Relaxed point defects in Mo3Sn2O8 (R3m)

Each is one defect in a periodic cell, named by the atoms that it adds and removes. Nearby atoms may have rearranged, and its site needn't be the most stable one. Unless it was free, the lattice is the bulk crystal's, which may come from another functional.

O in place of one Mo atom (Mo11O33Sn8, charge +4), loosely relaxed in r2SCAN+rVV10:
52
Lattice="-5.6902 -3.2853 6.8337 0 6.5705 6.8337 -5.6902 3.2853 -6.8337" pbc="T T T"
Sn -5.872 3.002 -4.367
O -4.287 4.061 -1.239
O -7.209 4.112 -1.092
O -5.648 6.529 -1.083
O -5.722 1.717 -0.994
O -8.476 1.655 -0.9
O -2.759 1.727 -0.918
Mo -4.322 2.459 -0.05
Mo -5.701 4.7 -0.024
Mo -8.727 0.233 0.19
Mo -7.227 2.709 0.316
O -4.232 0.772 1.013
O -2.843 3.288 0.988
O -7.049 5.79 1.009
O -5.706 8.124 0.958
O -1.526 0.676 1.111
O -4.304 5.772 1.06
O -7.193 0.868 1.176
O -9.95 0.667 1.358
O -5.557 3.157 1.388
O -8.302 3.389 1.477
Sn -5.61 -0.146 2.341
Sn -8.64 5.337 2.362
Sn -2.898 4.806 2.457
Sn -2.242 1.846 3.961
Sn -8.391 1.486 4.337
O -4.203 1.138 4.524
Sn -6.017 6.584 4.532
O -2.791 3.329 5.427
O -1.441 5.719 5.505
O -4.261 5.8 5.47
O -8.546 3.223 5.586
O -5.8 3.29 5.67
O -6.853 0.824 5.85
O -9.846 5.735 5.804
O -7.264 5.697 5.947
O -5.835 -1.824 5.952
Mo -5.061 1.461 6.022
Mo -4.142 4.241 6.643
Mo -1.595 4.161 6.706
Mo -9.877 4.031 6.801
Mo -2.824 6.378 6.753
O -4.799 0.013 6.934
Mo -7.225 3.936 6.899
Mo -6.735 -0.823 7.167
O -4.186 2.396 7.476
O -5.62 4.798 7.801
O -8.547 5.006 7.998
O -7.208 2.621 8.078
O -2.885 4.858 8.117
O -6.212 -0.484 8.772
Sn -5.613 3.422 11.253

O in place of one Mo atom (Mo11O33Sn8, charge -2), loosely relaxed in r2SCAN+rVV10:
52
Lattice="-5.6902 -3.2853 6.8337 0 6.5705 6.8337 -5.6902 3.2853 -6.8337" pbc="T T T"
Sn -5.868 3.182 -4.373
O -4.332 4.066 -1.305
O -5.763 1.635 -1.183
O -7.155 4.113 -1.129
O -2.902 1.596 -0.996
O -5.654 6.581 -1.007
O -8.461 1.538 -0.846
Mo -4.442 2.531 -0.035
Mo -5.646 4.751 0.027
Mo -8.722 0.057 0.22
Mo -7.033 2.615 0.162
O -2.876 3.173 0.901
O -1.367 0.805 1.003
O -4.189 5.768 1.002
O -7.091 0.821 1.143
O -4.242 0.788 1.069
O -7.044 5.788 1.09
O -5.661 8.163 1.1
O -9.879 0.61 1.448
O -8.275 3.288 1.367
O -5.586 3.316 1.462
Sn -2.319 4.596 2.328
Sn -5.657 -0.066 2.382
Sn -8.52 5.009 2.391
Sn -2.659 1.756 4.21
Sn -8.546 1.633 4.251
Sn -5.796 6.542 4.414
O -4.42 1.238 5.066
O -6.145 -1.654 5.272
O -8.548 3.357 5.513
O -7.114 0.87 5.613
O -2.768 3.325 5.598
O -4.217 5.721 5.595
O -1.43 5.701 5.615
O -5.68 3.38 5.757
O -7.153 5.734 5.805
O -10.01 5.848 5.767
Mo -5.457 1.266 6.6
Mo -6.858 -0.785 6.724
Mo -7.196 4.098 6.805
Mo -4.084 4.177 6.819
Mo -2.841 6.386 6.846
O -4.837 -0.422 6.868
Mo -9.762 4.149 6.851
Mo -1.542 4.19 6.865
O -7.03 2.5 7.706
O -4.233 2.358 7.754
O -5.621 4.853 7.881
O -8.332 4.933 8.227
O -2.828 4.911 8.299
O -6.294 0.269 8.468
Sn -5.698 3.211 11.111

O in place of one Mo atom (Mo11O33Sn8, charge -4), loosely relaxed in r2SCAN+rVV10:
52
Lattice="-5.6902 -3.2853 6.8337 0 6.5705 6.8337 -5.6902 3.2853 -6.8337" pbc="T T T"
Sn -5.745 3.265 -4.419
O -4.35 4.061 -1.332
O -5.743 1.63 -1.203
O -7.19 4.097 -1.104
O -2.901 1.582 -1.024
O -5.683 6.556 -0.96
O -8.437 1.581 -0.823
Mo -4.434 2.538 -0.049
Mo -7.049 2.566 0.146
Mo -5.643 4.717 0.051
O -2.842 3.192 0.857
O -1.34 0.834 0.971
O -4.173 5.692 0.994
O -7.038 0.775 1.144
O -4.208 0.806 1.069
O -7.062 5.773 1.124
O -5.684 8.163 1.136
O -9.799 0.6 1.413
O -8.261 3.254 1.398
O -5.567 3.276 1.473
Sn -2.375 4.655 2.283
Sn -5.613 -0.042 2.403
Sn -8.54 4.977 2.398
Sn -8.58 1.675 4.243
Sn -2.721 1.729 4.266
Sn -5.715 6.573 4.346
O -4.471 1.259 5.145
O -6.143 -1.675 5.196
O -7.144 0.846 5.544
O -8.538 3.381 5.508
O -2.779 3.329 5.629
O -4.21 5.721 5.609
O -1.419 5.676 5.63
O -7.128 5.795 5.648
O -9.985 5.814 5.733
O -5.662 3.376 5.802
Mo -6.831 -0.766 6.684
Mo -5.576 1.368 6.665
O -4.923 -0.414 6.846
Mo -7.261 4.206 6.794
Mo -4.102 4.191 6.846
Mo -9.758 4.166 6.894
Mo -1.547 4.183 6.905
Mo -2.825 6.389 6.851
Mo -8.605 6.46 6.995
O -7.023 2.501 7.692
O -4.235 2.385 7.792
O -5.642 4.885 7.908
O -8.473 4.816 8.318
O -2.839 4.928 8.324
O -6.282 0.322 8.483
Sn -5.687 3.166 11.113

O in place of one Mo atom (Mo11O33Sn8, charge +1, atomic moments summing to 0.9 μB), loosely relaxed in r2SCAN+rVV10:
52
Lattice="-5.6902 -3.2853 6.8337 0 6.5705 6.8337 -5.6902 3.2853 -6.8337" pbc="T T T"
Sn -5.819 3.066 -4.359
O -4.293 4.066 -1.257
O -5.703 1.68 -1.086
O -7.164 4.111 -1.145
O -5.686 6.54 -1.054
O -8.424 1.558 -0.91
O -2.748 1.718 -0.88
Mo -4.366 2.536 0.009
Mo -5.684 4.73 0.005
Mo -8.746 0.047 0.179
Mo -7.128 2.625 0.191
O -4.25 0.802 1.049
O -2.833 3.31 0.984
O -7.091 5.785 1.028
O -4.31 5.769 1.046
O -5.695 8.142 1.013
O -1.512 0.668 1.121
O -7.14 0.844 1.115
O -9.938 0.628 1.342
O -8.315 3.307 1.339
O -5.589 3.236 1.455
O -0.539 2.779 1.928
Sn -5.687 -0.097 2.329
Sn -8.623 5.106 2.321
Sn -2.942 4.877 2.395
Sn -2.204 1.899 3.997
Sn -8.407 1.517 4.368
Sn -5.993 6.597 4.5
O -4.18 1.162 4.555
O -2.787 3.35 5.467
O -1.449 5.729 5.548
O -4.261 5.796 5.496
O -8.561 3.228 5.636
O -5.793 3.282 5.694
O -9.974 5.8 5.66
O -6.864 0.823 5.807
O -5.867 -1.803 5.91
O -7.208 5.651 5.903
Mo -5.07 1.478 6.03
Mo -4.137 4.247 6.688
Mo -9.811 4.19 6.799
Mo -1.581 4.174 6.752
Mo -2.847 6.396 6.784
O -4.845 0.014 6.928
Mo -7.257 3.973 6.941
Mo -6.764 -0.836 7.143
O -4.189 2.386 7.497
O -5.625 4.817 7.83
O -7.168 2.555 8.028
O -2.897 4.88 8.157
O -8.442 4.969 8.22
Sn -5.688 3.442 11.189

O in place of one Mo atom (Mo11O33Sn8, charge -3, atomic moments summing to 0.9 μB), loosely relaxed in r2SCAN+rVV10:
52
Lattice="-5.6902 -3.2853 6.8337 0 6.5705 6.8337 -5.6902 3.2853 -6.8337" pbc="T T T"
Sn -5.796 3.224 -4.397
O -4.344 4.061 -1.311
O -5.749 1.634 -1.191
O -7.175 4.107 -1.104
O -2.899 1.596 -1
O -5.668 6.564 -0.977
O -8.444 1.558 -0.838
Mo -4.445 2.533 -0.034
Mo -5.64 4.734 0.049
Mo -8.663 -0.025 0.185
Mo -7.042 2.591 0.162
O -2.868 3.184 0.886
O -1.356 0.819 1.003
O -4.181 5.718 1.001
O -7.066 0.792 1.142
O -4.23 0.796 1.077
O -7.053 5.778 1.113
O -5.671 8.16 1.123
O -9.845 0.609 1.409
O -8.268 3.266 1.393
O -5.581 3.288 1.477
Sn -2.347 4.644 2.297
Sn -5.64 -0.062 2.394
Sn -8.539 4.995 2.394
Sn -2.678 1.753 4.233
Sn -8.569 1.65 4.25
Sn -5.747 6.556 4.379
O -4.452 1.26 5.065
O -6.134 -1.667 5.269
O -8.544 3.367 5.502
O -7.129 0.848 5.57
O -2.77 3.331 5.616
O -4.207 5.726 5.604
O -1.422 5.69 5.631
O -9.993 5.824 5.74
O -7.135 5.766 5.717
O -5.668 3.38 5.768
Mo -5.509 1.319 6.612
Mo -6.853 -0.773 6.719
Mo -7.233 4.15 6.788
Mo -4.099 4.185 6.827
O -4.864 -0.389 6.855
Mo -9.758 4.161 6.873
Mo -1.542 4.185 6.889
Mo -2.83 6.391 6.857
O -7.015 2.485 7.672
O -4.233 2.371 7.761
O -5.639 4.869 7.886
O -8.412 4.867 8.278
O -2.839 4.917 8.31
O -6.299 0.283 8.477
Sn -5.697 3.196 11.119

O in place of one Sn atom (Mo12O33Sn7, charge +2), loosely relaxed in r2SCAN+rVV10:
52
Lattice="-5.6902 -3.2853 6.8337 0 6.5705 6.8337 -5.6902 3.2853 -6.8337" pbc="T T T"
Sn -5.676 3.297 -4.524
O -5.677 1.693 -1.178
O -7.071 4.094 -1.195
O -4.245 4.12 -1.116
O -8.491 1.652 -0.988
O -2.835 1.675 -1.01
O -5.64 6.561 -1
Mo -4.419 2.549 0.049
Mo -5.71 4.737 0.046
Mo -6.949 2.567 0.076
Mo -1.486 2.63 0.106
Mo -4.144 7.243 0.127
O -4.225 0.814 1.044
O -1.445 0.827 1.001
O -7.098 5.789 1.048
O -5.687 8.197 1.001
O -7.088 0.84 1.069
O -9.842 0.889 1.102
O -8.516 3.322 1.082
O -2.807 3.282 1.195
O -4.256 5.776 1.186
O -5.703 3.269 1.484
Sn -5.649 -0.046 2.393
Sn -8.564 5.019 2.408
Sn -2.549 5.095 2.799
Sn -8.574 1.637 4.261
Sn -2.817 1.619 4.258
Sn -5.699 6.625 4.275
O -1.481 5.712 5.502
O -4.269 0.858 5.626
O -2.841 3.294 5.565
O -7.081 5.732 5.632
O -4.259 5.741 5.568
O -7.146 0.848 5.652
O -8.526 3.247 5.66
O -5.722 3.263 5.832
O -5.651 -1.514 5.876
O -9.837 5.718 5.859
Mo -4.347 -0.743 6.819
Mo -5.699 1.484 6.832
Mo -7.246 4.176 6.838
Mo -4.111 4.191 6.795
Mo -1.557 4.196 6.786
Mo -8.523 6.446 6.801
Mo -2.835 6.401 6.786
O -4.296 2.485 7.867
O -5.69 4.906 7.863
O -7.042 2.501 7.972
O -5.67 -0.145 8.208
O -2.81 4.943 8.205
O -8.653 5.032 8.217
O -6.738 2.687 10.993

O in place of one Sn atom (Mo12O33Sn7, charge +4), loosely relaxed in r2SCAN+rVV10:
52
Lattice="-5.6902 -3.2853 6.8337 0 6.5705 6.8337 -5.6902 3.2853 -6.8337" pbc="T T T"
O -5.711 1.708 -1.232
O -7.08 4.143 -1.195
O -4.271 4.125 -1.166
O -2.806 1.719 -0.96
O -5.642 6.627 -0.963
O -8.565 1.669 -0.936
Mo -6.95 2.614 0.023
Mo -4.43 2.576 0.023
Mo -5.687 4.779 0.038
Mo -1.318 2.312 0.221
Mo -8.746 0.094 0.263
O -4.267 0.82 1.022
O -1.447 0.829 1.125
O -7.135 0.874 1.06
O -8.582 3.323 1.067
O -2.852 3.265 1.085
O -7.09 5.797 1.074
O -4.233 5.799 1.122
O -9.969 0.938 1.174
O -5.676 8.014 1.227
O -5.695 3.311 1.45
Sn -5.68 -0.099 2.316
Sn -2.721 4.946 2.382
Sn -8.559 5.026 2.369
O -5.633 8.25 2.614
Sn -2.715 1.62 4.169
Sn -5.845 6.718 4.225
Sn -8.507 1.509 4.298
O -4.21 5.793 5.436
O -2.769 3.316 5.529
O -4.254 0.859 5.553
O -8.58 3.281 5.553
O -5.677 -1.623 5.718
O -5.746 3.309 5.677
O -7.315 5.773 5.691
O -1.382 5.804 5.697
O -7.05 0.803 5.772
O -10.006 5.789 5.838
Mo -7.228 4.203 6.685
Mo -4.105 4.229 6.685
Mo -4.414 -0.588 6.809
Mo -5.672 1.599 6.75
Mo -9.793 4.117 6.847
Mo -1.592 4.206 6.822
Mo -2.921 6.406 6.773
O -5.667 4.932 7.695
O -4.295 2.513 7.779
O -7.082 2.594 7.812
O -8.337 5.065 8.149
O -5.842 0.214 8.179
O -2.947 4.931 8.164
Sn -5.63 3.3 11.204

O in place of one Sn atom (Mo12O33Sn7, charge -2), loosely relaxed in r2SCAN+rVV10:
52
Lattice="-5.6902 -3.2853 6.8337 0 6.5705 6.8337 -5.6902 3.2853 -6.8337" pbc="T T T"
Sn -5.719 3.134 -4.465
O -5.697 1.552 -1.264
O -7.134 3.99 -1.298
O -4.259 4.014 -1.33
O -5.694 6.488 -1.075
O -8.567 1.566 -0.969
O -2.808 1.574 -1.013
Mo -4.397 2.51 -0.074
Mo -5.701 4.676 -0.094
Mo -6.977 2.513 -0.05
O -7.166 0.773 1.047
O -4.212 0.776 0.977
O -4.296 5.648 0.975
O -7.09 5.65 0.977
O -5.701 8.09 1.005
O -9.942 0.714 1.119
O -1.445 0.713 1.076
O -8.465 3.17 1.13
O -2.905 3.184 1.076
O -5.677 3.239 1.352
Sn -5.666 0.039 2.099
Sn -2.975 4.828 2.394
Sn -8.418 4.85 2.397
O -5.403 0.975 3.712
Sn -3.205 1.514 4.212
Sn -8.316 1.542 4.31
Sn -5.716 6.43 4.326
O -1.512 5.605 5.527
O -8.462 3.2 5.626
O -2.957 3.194 5.618
O -9.875 5.624 5.563
O -5.669 -1.585 5.667
O -7.083 5.626 5.701
O -4.315 5.621 5.664
O -7.092 0.793 5.813
O -4.226 0.801 5.892
O -5.698 3.176 6.009
Mo -9.821 4.125 6.781
Mo -1.581 4.117 6.755
Mo -8.608 6.284 6.81
Mo -2.78 6.284 6.764
Mo -6.923 -0.833 6.905
Mo -4.447 -0.834 6.935
Mo -7.301 4.086 6.934
Mo -4.093 4.093 6.914
Mo -5.688 1.383 7.052
O -7.135 2.415 8.069
O -4.264 2.434 8.087
O -5.701 4.822 8.083
O -8.624 4.855 8.286
O -2.769 4.869 8.255
O -5.705 -0.155 8.422

O in place of one Sn atom (Mo12O33Sn7, charge -4), loosely relaxed in r2SCAN+rVV10:
52
Lattice="-5.6902 -3.2853 6.8337 0 6.5705 6.8337 -5.6902 3.2853 -6.8337" pbc="T T T"
Sn -5.83 3.352 -4.521
O -5.837 1.679 -1.358
O -7.203 4.126 -1.307
O -4.384 4.138 -1.295
O -8.687 1.67 -1.091
O -2.925 1.68 -1.118
O -5.793 6.597 -1.001
Mo -4.527 2.517 -0.078
Mo -7.06 2.533 -0.028
Mo -5.808 4.766 -0.037
O -4.279 0.937 0.946
O -8.631 3.309 0.942
O -7.294 0.936 1.004
O -1.528 0.878 0.988
O -2.954 3.314 0.961
O -7.185 5.726 1.041
O -4.393 5.739 1.041
O -10.054 0.868 1.073
O -5.796 8.208 1.113
O -5.783 3.273 1.378
Sn -3.024 4.873 2.353
Sn -8.565 4.93 2.472
O -8.089 6.854 3.459
Sn -3.794 -1.592 3.652
Sn -5.983 6.575 4.142
Sn -8.594 1.722 4.3
Sn -2.989 1.736 4.327
O -5.739 -1.519 5.581
O -7.151 0.898 5.605
O -4.399 0.886 5.638
O -9.965 5.725 5.646
O -4.391 5.696 5.604
O -1.58 5.694 5.586
O -8.578 3.303 5.696
O -2.989 3.298 5.692
O -7.149 5.705 5.7
O -5.789 3.293 5.917
Mo -2.979 6.425 6.748
Mo -7.047 -0.711 6.768
Mo -9.895 4.248 6.839
Mo -1.675 4.263 6.827
Mo -4.539 -0.702 6.863
Mo -5.78 1.497 6.929
Mo -4.262 4.258 6.919
Mo -8.595 6.398 6.874
Mo -7.32 4.232 6.966
O -7.208 2.45 7.996
O -4.365 2.467 8.016
O -5.769 4.821 8.008
O -5.831 -0.023 8.3
O -8.655 4.971 8.336
O -2.931 5.09 8.271

O in place of one Sn atom (Mo12O33Sn7, charge +1, atomic moments summing to 0.9 μB), loosely relaxed in r2SCAN+rVV10:
52
Lattice="-5.6902 -3.2853 6.8337 0 6.5705 6.8337 -5.6902 3.2853 -6.8337" pbc="T T T"
Sn -5.67 3.298 -4.501
O -5.658 1.678 -1.154
O -7.05 4.094 -1.186
O -4.249 4.117 -1.122
O -8.474 1.633 -0.984
O -2.857 1.655 -0.976
O -5.628 6.564 -0.962
Mo -6.945 2.568 0.08
Mo -4.377 2.555 0.075
Mo -5.692 4.735 0.071
O -1.397 0.812 1.001
O -5.688 8.197 1.024
O -7.111 0.817 1.099
O -4.228 0.798 1.088
O -9.9 0.905 1.084
O -8.493 3.309 1.066
O -2.819 3.262 1.113
O -7.097 5.782 1.079
O -4.225 5.779 1.212
O -5.687 3.293 1.503
Sn -5.662 -0.042 2.437
Sn -8.578 4.959 2.408
Sn -2.633 4.856 2.485
O -1.262 5.808 4.098
Sn -8.551 1.626 4.297
Sn -2.81 1.621 4.305
Sn -5.674 6.637 4.305
O -1.522 5.682 5.475
O -5.652 -1.551 5.617
O -7.096 0.863 5.626
O -4.272 0.874 5.615
O -2.841 3.305 5.598
O -7.095 5.76 5.638
O -4.247 5.753 5.6
O -8.518 3.265 5.673
O -5.72 3.331 5.855
O -9.844 5.691 5.876
Mo -6.915 -0.722 6.796
Mo -4.433 -0.696 6.826
Mo -5.685 1.505 6.848
Mo -4.111 4.207 6.833
Mo -1.562 4.182 6.827
Mo -2.836 6.435 6.825
Mo -8.53 6.51 6.814
Mo -7.251 4.217 6.856
Mo -9.823 4.012 6.952
O -4.274 2.513 7.898
O -5.701 4.922 7.904
O -7.082 2.522 7.963
O -2.799 4.959 8.239
O -8.674 5.068 8.229
O -5.687 0.023 8.259

O in place of one Sn atom (Mo12O33Sn7, charge +3, atomic moments summing to 0.9 μB), loosely relaxed in r2SCAN+rVV10:
52
Lattice="-5.6902 -3.2853 6.8337 0 6.5705 6.8337 -5.6902 3.2853 -6.8337" pbc="T T T"
O -5.7 1.709 -1.253
O -7.09 4.148 -1.203
O -4.282 4.133 -1.188
O -8.566 1.651 -0.968
O -2.794 1.714 -0.968
O -5.655 6.625 -0.954
Mo -6.954 2.595 -0.001
Mo -4.426 2.578 0.008
Mo -5.686 4.793 0.028
Mo -8.765 0.032 0.223
Mo -1.307 2.314 0.21
O -4.263 0.832 1.018
O -7.146 0.878 1.033
O -1.432 0.841 1.143
O -8.581 3.303 1.055
O -2.849 3.268 1.068
O -7.102 5.793 1.076
O -4.256 5.801 1.1
O -9.969 0.897 1.156
O -5.673 8.063 1.235
O -5.695 3.302 1.43
Sn -5.703 -0.038 2.316
Sn -8.553 4.99 2.365
Sn -2.772 4.952 2.351
O -5.633 8.301 2.611
Sn -2.726 1.64 4.19
Sn -5.81 6.695 4.233
Sn -8.505 1.548 4.323
O -2.782 3.325 5.548
O -4.213 5.79 5.48
O -4.256 0.845 5.551
O -8.576 3.307 5.588
O -5.683 -1.639 5.706
O -5.737 3.299 5.707
O -7.242 5.77 5.712
O -1.377 5.792 5.704
O -7.052 0.813 5.76
O -10.024 5.789 5.752
Mo -7.217 4.219 6.729
Mo -4.112 4.228 6.725
Mo -4.412 -0.622 6.797
Mo -5.673 1.575 6.753
Mo -9.78 4.191 6.844
Mo -1.599 4.208 6.835
Mo -2.905 6.397 6.793
O -4.298 2.493 7.792
O -7.079 2.584 7.816
O -5.655 4.932 7.756
O -5.826 0.197 8.187
O -2.945 4.927 8.196
O -8.313 5.038 8.2
Sn -5.676 3.31 11.147

Mo in place of one O atom (Mo13O31Sn8, charge +2), loosely relaxed in r2SCAN+rVV10:
52
Lattice="-5.6902 -3.2853 6.8337 0 6.5705 6.8337 -5.6902 3.2853 -6.8337" pbc="T T T"
Sn -5.756 3.291 -4.428
O -5.609 1.598 -1.293
O -8.529 1.632 -1.181
O -4.3 4.093 -1.185
O -7.095 4.158 -1.232
O -2.828 1.628 -1.001
O -5.643 6.543 -0.933
Mo -6.929 2.485 -0.174
Mo -4.404 2.524 0
Mo -5.704 4.738 0.058
O -1.39 0.827 1.015
O -2.832 3.255 1.038
O -4.19 0.806 1.069
O -9.866 0.87 1.098
O -8.519 3.194 1.085
O -7.095 5.739 1.093
O -4.253 5.743 1.091
O -5.672 8.207 1.11
O -5.73 3.209 1.423
Mo -8.064 1.379 1.845
Sn -5.726 0.038 2.135
Sn -2.805 4.897 2.372
Sn -8.556 4.982 2.405
Sn -2.801 1.684 4.239
Sn -5.584 6.504 4.201
Sn -8.601 1.697 4.474
O -5.708 -1.634 5.531
O -4.274 0.844 5.546
O -7.109 0.828 5.598
O -2.797 3.296 5.598
O -10.002 5.714 5.627
O -7.028 5.707 5.562
O -4.214 5.716 5.611
O -1.403 5.708 5.595
O -8.527 3.33 5.663
O -5.667 3.278 5.841
Mo -4.459 -0.708 6.684
Mo -8.462 6.405 6.67
Mo -6.96 -0.739 6.807
Mo -5.682 1.48 6.817
Mo -4.063 4.168 6.82
Mo -2.795 6.371 6.812
Mo -9.794 4.215 6.908
Mo -7.226 4.201 6.857
Mo -1.535 4.178 6.85
O -4.251 2.445 7.864
O -7.074 2.47 7.891
O -5.631 4.883 7.922
O -5.641 -0.026 8.197
O -2.808 4.917 8.254
O -8.482 5.016 8.274
Sn -5.691 3.227 11.071

Mo in place of one O atom (Mo13O31Sn8, charge +4), loosely relaxed in r2SCAN+rVV10:
52
Lattice="-5.6902 -3.2853 6.8337 0 6.5705 6.8337 -5.6902 3.2853 -6.8337" pbc="T T T"
Sn -5.851 3.182 -4.355
O -7.091 4.152 -1.258
O -5.625 1.617 -1.239
O -4.28 4.092 -1.223
O -8.505 1.615 -0.976
O -2.829 1.633 -0.96
O -5.666 6.564 -0.976
Mo -6.879 2.583 -0.162
Mo -4.373 2.549 0.025
Mo -5.69 4.783 0.035
O -4.235 0.83 1.108
O -1.409 0.815 1.073
O -2.839 3.271 1.076
O -7.086 5.741 1.065
O -4.255 5.739 1.058
O -5.674 8.184 1.083
O -9.895 0.854 1.188
O -8.525 3.219 1.154
O -5.731 3.258 1.401
Mo -8.218 1.48 1.878
Sn -5.857 0.105 2.045
Sn -2.842 4.922 2.416
Sn -8.516 5.109 2.474
Sn -2.865 1.706 4.233
Sn -5.595 6.505 4.236
Sn -8.485 1.628 4.542
O -5.718 -1.634 5.586
O -4.279 0.838 5.592
O -8.521 3.319 5.621
O -2.835 3.302 5.615
O -9.989 5.726 5.621
O -7.045 5.723 5.642
O -1.431 5.734 5.614
O -7.064 0.796 5.66
O -4.252 5.734 5.665
O -5.675 3.273 5.882
Mo -4.474 -0.705 6.725
Mo -8.513 6.313 6.723
Mo -1.556 4.188 6.836
Mo -2.811 6.374 6.844
Mo -6.966 -0.765 6.876
Mo -5.66 1.489 6.881
Mo -9.83 4.179 6.88
Mo -7.232 4.156 6.881
Mo -4.077 4.178 6.853
O -7.091 2.458 7.915
O -4.253 2.46 7.917
O -5.673 4.891 7.972
O -5.631 -0.031 8.24
O -8.534 4.949 8.262
O -2.8 4.91 8.275
Sn -5.735 3.262 11.072

Mo in place of one O atom (Mo13O31Sn8, charge +6), loosely relaxed in r2SCAN+rVV10:
52
Lattice="-5.6902 -3.2853 6.8337 0 6.5705 6.8337 -5.6902 3.2853 -6.8337" pbc="T T T"
Sn -5.864 3.147 -4.314
O -5.639 1.585 -1.248
O -4.309 4.068 -1.154
O -7.107 4.18 -1.236
O -8.484 1.648 -1.045
O -2.839 1.665 -0.976
O -5.649 6.556 -0.975
Mo -6.892 2.576 -0.195
Mo -4.369 2.473 0.016
Mo -5.765 4.843 0.068
O -2.837 3.238 1.017
O -4.274 5.744 1.026
O -4.26 0.817 1.108
O -1.41 0.802 1.093
O -9.83 0.873 1.147
O -8.507 3.22 1.124
O -7.096 5.744 1.1
O -5.674 8.189 1.077
O -5.65 3.299 1.368
Mo -8.238 1.52 1.929
Sn -5.894 0.088 2.073
Sn -2.857 4.893 2.368
Sn -8.551 5.114 2.527
Sn -2.875 1.725 4.208
Sn -5.586 6.467 4.209
Sn -8.494 1.609 4.626
O -5.699 -1.659 5.593
O -4.274 0.861 5.591
O -8.517 3.332 5.643
O -2.833 3.297 5.63
O -9.976 5.738 5.609
O -7.032 5.719 5.635
O -1.434 5.742 5.614
O -7.037 0.778 5.699
O -4.249 5.727 5.665
O -5.684 3.271 5.9
Mo -4.45 -0.694 6.69
Mo -8.498 6.331 6.705
Mo -4.078 4.183 6.85
Mo -1.56 4.202 6.826
Mo -2.812 6.366 6.848
Mo -6.948 -0.827 6.886
Mo -5.637 1.51 6.898
Mo -9.838 4.213 6.879
Mo -7.22 4.175 6.889
O -7.092 2.455 7.905
O -4.255 2.457 7.928
O -5.67 4.885 7.983
O -5.647 -0.029 8.225
O -8.539 4.971 8.25
O -2.798 4.913 8.267
Sn -5.738 3.252 11.044

Mo in place of one O atom (Mo13O31Sn8, charge -2), loosely relaxed in r2SCAN+rVV10:
52
Lattice="-5.6902 -3.2853 6.8337 0 6.5705 6.8337 -5.6902 3.2853 -6.8337" pbc="T T T"
Sn -5.696 3.234 -4.405
O -5.606 1.612 -1.377
O -7.091 4.204 -1.398
O -8.554 1.576 -1.177
O -4.269 4.085 -1.209
O -5.681 6.566 -0.982
O -2.817 1.642 -0.936
Mo -6.97 2.522 -0.275
Mo -4.444 2.516 0.005
Mo -5.727 4.728 -0.024
O -8.496 3.515 0.927
O -4.319 0.806 1.049
O -1.418 0.811 1.13
O -2.869 3.249 1.088
O -4.282 5.712 1.076
O -7.062 5.775 1.077
O -5.677 8.189 1.095
O -9.906 0.796 1.167
O -5.854 3.167 1.377
Mo -8.023 1.67 1.779
Sn -2.856 4.899 2.384
Sn -8.513 5.023 2.412
Sn -5.756 -0.045 2.482
Sn -2.958 1.714 4.252
Sn -5.635 6.457 4.268
Sn -8.53 1.614 4.382
O -5.698 -1.633 5.64
O -4.318 0.819 5.584
O -8.519 3.287 5.623
O -7.058 5.703 5.617
O -4.225 5.722 5.629
O -1.442 5.751 5.641
O -7.08 0.795 5.652
O -2.853 3.312 5.658
O -9.957 5.735 5.678
O -5.666 3.268 5.872
Mo -4.357 -0.745 6.848
Mo -6.926 -0.741 6.894
Mo -5.668 1.449 6.882
Mo -9.779 4.164 6.868
Mo -7.261 4.168 6.889
Mo -4.115 4.205 6.898
Mo -1.562 4.205 6.861
Mo -8.439 6.407 6.85
Mo -2.842 6.4 6.901
O -7.103 2.44 7.94
O -4.285 2.494 7.95
O -5.679 4.899 7.936
O -5.618 -0.011 8.316
O -8.53 4.889 8.312
O -2.823 4.927 8.322
Sn -5.653 3.31 11.164

Mo in place of one O atom (Mo13O31Sn8, charge -4), loosely relaxed in r2SCAN+rVV10:
52
Lattice="-5.6902 -3.2853 6.8337 0 6.5705 6.8337 -5.6902 3.2853 -6.8337" pbc="T T T"
Sn -5.7 3.185 -4.432
O -5.592 1.632 -1.336
O -7.066 4.135 -1.332
O -8.49 1.611 -1.193
O -4.208 4.106 -1.241
O -2.79 1.631 -0.961
O -5.702 6.568 -1.049
Mo -6.92 2.493 -0.112
Mo -5.654 4.735 -0.057
Mo -4.392 2.552 -0.006
O -10.049 0.683 0.983
O -4.304 0.804 1.029
O -8.448 3.421 1.002
O -4.245 5.738 1.029
O -7.055 5.761 1.041
O -5.671 8.152 1.045
O -1.418 0.811 1.109
O -2.813 3.27 1.072
O -5.668 3.317 1.382
Mo -8.281 1.491 1.778
Sn -2.847 4.916 2.357
Sn -8.454 4.982 2.415
Sn -5.849 0.126 2.459
Sn -8.433 1.615 4.322
Sn -2.889 1.671 4.273
Sn -5.601 6.523 4.259
O -9.955 5.686 5.491
O -7.031 5.677 5.538
O -5.688 -1.625 5.56
O -7.03 0.787 5.628
O -4.279 0.826 5.575
O -8.484 3.241 5.627
O -2.862 3.31 5.615
O -4.211 5.717 5.58
O -1.442 5.746 5.606
O -5.65 3.256 5.868
Mo -8.475 6.391 6.71
Mo -4.337 -0.768 6.821
Mo -9.781 4.183 6.781
Mo -1.568 4.19 6.829
Mo -6.889 -0.751 6.873
Mo -5.636 1.433 6.881
Mo -7.235 4.177 6.853
Mo -4.111 4.209 6.893
Mo -2.844 6.396 6.887
O -7.079 2.456 7.936
O -5.686 4.93 7.918
O -4.247 2.475 7.951
O -8.561 4.925 8.224
O -5.599 -0.046 8.313
O -2.818 4.925 8.31
Sn -5.731 3.336 11.093
